Relaxed structures from a DFT study of a free-standing (110) film of 10 cation layers cut from monoclinic (P21/c) ZrO2; bare

They can include metastable forms, forms that only their symmetry keeps from distorting, and reference structures, such as a clean host or a free molecule. Many lattices were held, and may come from another functional. Learned potentials proposed many of the starting structures, and made any amorphous part.

A film (40 O and 20 Zr atoms), relaxed in r2SCAN+rVV10:
60
Lattice="5.2913 0 0 -0.8144 7.2829 0 0 0 30.7" pbc="T T F"
O 3.335 2.095 7.02
O 0.562 1.999 7.073
O 2.217 6.384 7.157
Zr 4.675 3.691 7.386
O -0.477 5.778 7.355
Zr 4.573 0.341 7.513
O 1.045 4.002 8.52
Zr 2.016 2.181 8.641
Zr 1.193 6.046 8.801
O 3.677 3.565 9.041
O 0.736 0.448 9.112
O 3.404 0.537 9.226
O 2.39 5.613 10.57
O 2.017 2.625 10.734
O -0.263 5.521 10.655
Zr 4.65 0.009 10.895
Zr 3.745 3.867 11.093
O 4.658 2.043 11.321
O 1.116 0.294 12.065
Zr 1.161 5.747 12.35
Zr 1.121 2.3 12.536
O 2.95 6.931 12.684
O 2.526 4.025 12.834
O -0.118 4.07 12.791
O 2.395 1.839 14.22
O 5.037 1.77 14.278
O 1.142 6.211 14.373
Zr 3.814 3.55 14.511
Zr 3.747 0.105 14.699
O 3.788 5.549 15.017
O 0.308 3.825 15.683
Zr 1.166 1.986 16.001
Zr 0.282 5.825 16.188
O 2.954 3.164 16.326
O 5.166 0.321 16.423
O 2.517 0.253 16.479
O 4.215 5.306 17.909
O 1.571 5.351 17.865
O 1.147 2.445 18.015
Zr 2.977 7.075 18.164
Zr 2.937 3.629 18.349
O 3.795 1.798 18.634
O 0.252 0.05 19.379
Zr 0.353 5.51 19.607
Zr 0.261 2.084 19.804
O 4.36 3.855 20.045
O 2.08 6.752 19.966
O 1.707 3.764 20.129
O 1.507 1.557 21.473
O 4.175 1.646 21.587
O 0.42 5.812 21.659
Zr 2.905 3.332 21.898
Zr 2.081 7.197 22.059
O 3.052 5.375 22.18
Zr 0.338 1.753 23.186
O 4.574 3.599 23.345
Zr -0.577 5.687 23.314
O 1.88 2.993 23.541
O 4.35 0.096 23.627
O 1.577 0 23.68
